Relaxed surfaces of LuSc2Ge3 (Cmcm)

Miller indices refer to the conventional cell with roughly a = 4.1 Å, b = 10.2 Å, c = 11.4 Å. A slab's termination, or an adsorbate's site, needn't be the most stable one. Unless it was free, the lattice is the bulk crystal's, which may come from another functional.

A (010) slab (18 Ge, 6 Lu and 12 Sc atoms), relaxed in r2SCAN:
36
Lattice="4.064 0 0 0 11.3921 0 0 0 28.3469" pbc="T T F"
Lu 0 2.848 7.7
Sc 0 6.665 7.854
Sc 0 10.423 7.854
Ge 2.032 0.897 8.011
Ge 2.032 4.799 8.011
Ge 2.032 8.544 8.082
Ge 2.032 2.848 9.908
Ge 2.032 6.601 10.014
Ge 2.032 10.487 10.014
Sc 0 0.967 10.438
Sc 0 4.729 10.438
Lu 0 8.544 10.513
Lu 2.032 2.848 12.722
Sc 2.032 6.653 12.802
Sc 2.032 10.435 12.802
Ge 0 0.909 13.24
Ge 0 4.787 13.24
Ge 0 8.544 13.328
Ge 0 2.848 15.018
Ge 0 6.605 15.107
Ge 0 10.483 15.107
Sc 2.032 0.957 15.545
Sc 2.032 4.739 15.545
Lu 2.032 8.544 15.625
Lu 0 2.848 17.834
Sc 0 6.663 17.909
Sc 0 10.425 17.909
Ge 2.032 0.905 18.332
Ge 2.032 4.791 18.332
Ge 2.032 8.544 18.439
Ge 2.032 2.848 20.265
Ge 2.032 6.593 20.336
Ge 2.032 10.495 20.336
Sc 0 0.969 20.493
Sc 0 4.727 20.493
Lu 0 8.544 20.647

A (113) slab (24 Ge, 8 Lu and 16 Sc atoms), relaxed in r2SCAN:
48
Lattice="5.4969 0 0 -0.9899 16.0658 0 0 0 24.1769" pbc="T T F"
Ge 4.455 15.004 7.534
Ge 1.471 4.354 7.568
Ge 2.922 9.7 7.562
Lu 1.244 1.556 7.835
Sc 2.707 6.922 7.922
Sc 4.215 12.286 7.914
Ge -0.05 6.248 8.216
Ge 3.975 0.899 8.292
Ge 1.466 11.664 8.266
Sc 4.151 3.765 8.421
Lu 0.123 9.123 8.367
Sc 1.665 14.466 8.437
Ge 0.1 1.792 10.395
Sc 1.3 4.33 10.41
Ge 1.545 7.136 10.375
Sc 2.793 9.676 10.425
Ge 3.088 12.438 10.37
Lu 4.336 15.03 10.434
Sc 2.727 1.054 11.023
Lu 4.194 6.421 10.993
Sc 0.236 11.771 11.016
Ge 3.885 3.595 11.136
Ge -0.104 9.011 11.181
Ge 1.444 14.318 11.189
Ge 0.058 4.501 12.988
Ge 1.606 9.808 12.996
Ge 3.115 15.224 13.041
Sc 5.262 1.699 13.154
Sc 1.267 7.047 13.161
Lu 2.805 12.398 13.184
Lu 2.663 3.788 13.743
Ge 2.392 0.961 13.781
Ge 3.911 6.38 13.807
Sc 4.206 9.143 13.752
Ge -0.043 11.683 13.801
Sc 0.202 14.488 13.766
Sc -0.163 4.352 15.74
Lu 1.379 9.696 15.809
Sc 2.849 15.053 15.756
Ge 4.014 1.854 15.885
Ge 0.036 7.155 15.911
Ge 1.552 12.571 15.961
Lu 1.248 1.196 16.342
Sc 2.784 6.533 16.263
Sc 4.293 11.897 16.255
Ge 2.544 3.814 16.643
Ge 4.077 9.119 16.615
Ge 0.031 14.465 16.609

A (103) slab (48 Ge, 16 Lu and 32 Sc atoms), relaxed in r2SCAN:
96
Lattice="10.215 0 0 0 16.686 0 0 0 25.013" pbc="T T F"
Ge 5.897 1.176 7.612
Ge 9.39 4.001 7.588
Ge 5.928 6.723 7.625
Ge 9.425 9.519 7.612
Ge 5.932 12.344 7.588
Ge 9.394 15.066 7.625
Lu 8.721 1.116 7.757
Sc 8.726 6.668 7.845
Lu 6.602 9.459 7.757
Sc 6.596 15.011 7.845
Sc 6.576 3.897 7.86
Sc 8.746 12.24 7.86
Ge 0.84 2.501 8.808
Ge 4.213 5.294 8.762
Ge 0.881 8.016 8.786
Ge 4.267 10.844 8.808
Ge 0.895 13.637 8.762
Ge 4.227 16.359 8.786
Lu 3.701 2.485 9.034
Lu 1.406 10.828 9.034
Sc 1.34 5.271 9.068
Sc 3.751 8.047 9.062
Sc 3.767 13.614 9.068
Sc 1.357 16.39 9.062
Sc 6.514 1.223 10.44
Lu 8.769 3.999 10.445
Sc 6.51 6.78 10.439
Sc 8.809 9.566 10.44
Lu 6.553 12.342 10.445
Sc 8.813 15.123 10.439
Ge 9.289 1.208 10.512
Ge 5.973 4.014 10.515
Ge 9.286 6.831 10.486
Ge 6.033 9.551 10.512
Ge 9.349 12.357 10.515
Ge 6.037 15.174 10.486
Sc 1.36 2.712 11.749
Lu 3.69 5.487 11.738
Sc 1.361 8.263 11.731
Sc 3.748 11.055 11.749
Lu 1.418 13.83 11.738
Sc 3.747 16.606 11.731
Ge 4.156 2.664 11.805
Ge 0.878 5.478 11.785
Ge 4.155 8.288 11.75
Ge 0.952 11.007 11.805
Ge 4.229 13.821 11.785
Ge 0.953 16.631 11.75
Ge 6.059 1.435 13.208
Ge 5.986 6.965 13.228
Ge 9.263 9.779 13.208
Ge 9.337 15.308 13.228
Sc 8.855 1.388 13.264
Sc 6.468 4.179 13.282
Ge 9.262 4.155 13.263
Lu 8.797 6.956 13.275
Sc 6.467 9.731 13.264
Ge 6.06 12.498 13.263
Sc 8.854 12.522 13.282
Lu 6.525 15.299 13.275
Ge 4.242 0.086 14.498
Ge 0.926 2.892 14.501
Ge 4.178 5.612 14.527
Ge 0.866 8.429 14.498
Ge 4.181 11.235 14.501
Ge 0.929 13.955 14.527
Lu 1.446 0.101 14.568
Sc 3.701 2.877 14.573
Sc 1.402 5.663 14.574
Lu 3.662 8.444 14.568
Sc 1.406 11.22 14.573
Sc 3.705 14.006 14.574
Sc 6.448 7.171 15.945
Sc 8.875 15.514 15.945
Lu 6.514 1.615 15.979
Sc 8.858 4.396 15.951
Lu 8.809 9.958 15.979
Sc 6.464 12.739 15.951
Ge 9.375 1.599 16.205
Ge 5.988 4.427 16.227
Ge 5.948 9.942 16.205
Ge 9.334 12.77 16.227
Ge 9.32 7.149 16.251
Ge 6.002 15.492 16.251
Sc 3.639 0.203 17.153
Sc 3.619 5.775 17.168
Sc 1.469 8.546 17.153
Sc 1.489 14.118 17.168
Lu 1.494 2.984 17.256
Lu 3.613 11.327 17.256
Ge 0.825 0.099 17.425
Ge 4.318 2.924 17.401
Ge 0.82 5.72 17.388
Ge 4.283 8.442 17.425
Ge 0.79 11.267 17.401
Ge 4.287 14.063 17.388

A (001) slab (6 Ge, 2 Lu and 4 Sc atoms), relaxed in r2SCAN with the first 4 atoms held:
12
Lattice="4.064 0 0 2.032 5.1075 0 0 0 24.744" pbc="T T F"
Ge 2.032 0.85 11.428
Lu 2.032 3.662 11.428
Sc 4.064 1.372 13.316
Ge 4.064 4.165 13.369
Ge 2.032 0.599 7.478
Sc 2.032 3.676 7.67
Sc 4.064 1.31 9.449
Ge 4.064 4.152 9.452
Ge 2.032 0.932 15.237
Sc 2.032 3.781 15.284
Lu 4.064 1.491 17.138
Ge 4.064 4.497 17.263
